Relaxed structures: CuZn(110) on TiO2(101) (anatase structure)

The metal film is strained to fit the substrate, and the learned potential PET-MAD placed it. DFT then relaxed the substrate's upper half and the film's two nearest planes, with the rest of the film rigid.

The strained film alone (24 Cu and 24 Zn atoms), relaxed in r2SCAN+rVV10:
48
Lattice="-2.6105 -7.0857 0 9.6164 -3.5429 0 0 0 28.3844" pbc="T T F"
Zn 3.446 -6.923 16.744
Zn -1.37 -5.161 16.748
Zn 5.872 -5.139 16.756
Zn 1.066 -3.365 16.756
Zn 8.378 -3.371 16.763
Zn 3.56 -1.608 16.756
Cu 5.858 -7.778 16.864
Cu 8.253 -6.067 16.88
Cu 1.05 -6.039 16.873
Cu 3.455 -4.275 16.875
Cu 5.959 -2.491 16.882
Cu 1.169 -0.708 16.875
Cu 6.997 -9.577 18.775
Zn 4.599 -8.682 18.785
Cu 2.191 -7.8 18.766
Zn -0.215 -6.912 18.793
Zn 7.041 -6.915 18.817
Cu 4.637 -6.023 18.78
Zn 2.236 -5.14 18.811
Cu -0.166 -4.254 18.775
Cu 7.123 -4.256 18.769
Zn 4.714 -3.372 18.792
Cu 2.313 -2.487 18.768
Zn -0.094 -1.6 18.779
Cu 5.811 -7.792 20.748
Zn 3.407 -6.906 20.748
Cu 1.002 -6.02 20.748
Cu 8.284 -6.02 20.748
Zn -1.402 -5.135 20.748
Zn 5.879 -5.135 20.748
Cu 3.475 -4.249 20.748
Zn 1.071 -3.363 20.748
Zn 8.352 -3.363 20.748
Cu 5.948 -2.477 20.748
Zn 3.544 -1.592 20.748
Cu 1.14 -0.706 20.748
Cu 6.978 -9.563 22.803
Zn 4.574 -8.677 22.803
Cu 2.17 -7.792 22.803
Zn -0.234 -6.906 22.803
Zn 7.047 -6.906 22.803
Cu 4.643 -6.02 22.803
Zn 2.239 -5.135 22.803
Cu -0.165 -4.249 22.803
Cu 7.116 -4.249 22.803
Zn 4.712 -3.363 22.803
Cu 2.308 -2.477 22.803
Zn -0.096 -1.592 22.803

The substrate's slab alone (48 O and 24 Ti atoms), relaxed in r2SCAN+rVV10:
72
Lattice="-2.6105 -7.0857 0 9.6164 -3.5429 0 0 0 28.3844" pbc="T T F"
O 7.01 -8.618 5.5
O 2.854 -5.076 5.5
O 8.315 -5.075 5.5
O 4.159 -1.533 5.5
O 0.202 -6.11 6.119
O 5.663 -6.11 6.119
O 1.507 -2.567 6.119
O 6.968 -2.567 6.119
Ti 5.5 -8.061 6.312
Ti 1.344 -4.518 6.312
Ti 6.805 -4.518 6.312
Ti 2.649 -0.976 6.312
O 3.659 -7.383 6.901
O -0.496 -3.841 6.901
O 4.964 -3.841 6.901
O 0.809 -0.298 6.901
Ti 2.66 -9.027 6.95
Ti -1.495 -5.484 6.95
Ti 3.965 -5.484 6.95
Ti -0.19 -1.941 6.95
O 6.343 -8.372 7.853
O 2.187 -4.829 7.853
O 7.648 -4.829 7.853
O 3.493 -1.286 7.853
O -1.166 -5.606 8.957
O 4.295 -5.606 8.957
O 0.139 -2.063 8.957
O 5.6 -2.063 8.957
Ti 6.766 -8.528 9.723
Ti 2.61 -4.986 9.723
Ti 8.071 -4.986 9.723
Ti 3.916 -1.443 9.723
O 1.609 -6.629 9.87
O 7.07 -6.629 9.87
O 2.915 -3.086 9.87
O 8.376 -3.086 9.87
O 5.01 -7.881 10.398
O 0.854 -4.338 10.398
O 6.315 -4.338 10.398
O 2.159 -0.796 10.398
Ti -0.183 -5.968 10.512
Ti 5.278 -5.968 10.512
Ti 1.122 -2.426 10.512
Ti 6.583 -2.426 10.512
O -1.825 -5.363 11.332
O 3.636 -5.363 11.332
O -0.52 -1.82 11.332
O 4.941 -1.82 11.332
O 0.281 -6.139 12.423
O 5.742 -6.139 12.423
O 1.586 -2.596 12.423
O 7.047 -2.596 12.423
O 2.993 -7.138 13.384
Ti -1.458 -5.498 13.365
Ti 4.002 -5.498 13.365
O -1.162 -3.595 13.384
O 4.299 -3.595 13.384
Ti -0.153 -1.955 13.365
Ti 5.308 -1.955 13.365
O 0.143 -0.052 13.384
Ti 1.152 -6.46 13.938
Ti 6.613 -6.46 13.938
Ti 2.458 -2.917 13.938
Ti 7.918 -2.917 13.938
O 6.443 -8.409 14.149
O 2.287 -4.866 14.149
O 7.748 -4.866 14.149
O 3.592 -1.323 14.149
O -0.352 -5.906 14.79
O 5.109 -5.906 14.79
O 0.954 -2.363 14.79
O 6.414 -2.363 14.79

The strained film alone (24 Cu and 24 Zn atoms), relaxed in r2SCAN+rVV10:
48
Lattice="-2.6105 -7.0857 0 9.6164 -3.5429 0 0 0 28.3844" pbc="T T F"
Zn 3.386 -6.842 17.184
Zn -1.423 -5.07 17.184
Zn 5.859 -5.07 17.184
Zn 1.05 -3.299 17.184
Zn 8.331 -3.299 17.184
Zn 3.523 -1.527 17.184
Cu 5.79 -7.728 17.307
Cu 0.982 -5.956 17.307
Cu 8.263 -5.956 17.307
Cu 3.454 -4.185 17.307
Cu 5.928 -2.413 17.307
Cu 1.119 -0.642 17.307
Cu 6.958 -9.498 19.205
Zn 4.554 -8.613 19.229
Cu 2.15 -7.727 19.205
Zn -0.255 -6.841 19.229
Zn 7.027 -6.841 19.229
Cu 4.623 -5.955 19.205
Zn 2.218 -5.07 19.229
Cu -0.186 -4.184 19.205
Cu 7.095 -4.184 19.205
Zn 4.691 -3.298 19.229
Cu 2.287 -2.412 19.205
Zn -0.117 -1.527 19.229
Cu 5.792 -7.727 21.184
Zn 3.388 -6.841 21.184
Cu 0.984 -5.955 21.184
Cu 8.265 -5.955 21.184
Zn -1.42 -5.07 21.184
Zn 5.861 -5.07 21.184
Cu 3.456 -4.184 21.184
Zn 1.052 -3.298 21.184
Zn 8.334 -3.298 21.184
Cu 5.929 -2.412 21.184
Zn 3.525 -1.527 21.184
Cu 1.121 -0.641 21.184
Cu 6.959 -9.498 23.239
Zn 4.555 -8.612 23.239
Cu 2.151 -7.727 23.239
Zn -0.253 -6.841 23.239
Zn 7.028 -6.841 23.239
Cu 4.624 -5.955 23.239
Zn 2.22 -5.07 23.239
Cu -0.184 -4.184 23.239
Cu 7.097 -4.184 23.239
Zn 4.693 -3.298 23.239
Cu 2.289 -2.413 23.239
Zn -0.115 -1.527 23.239
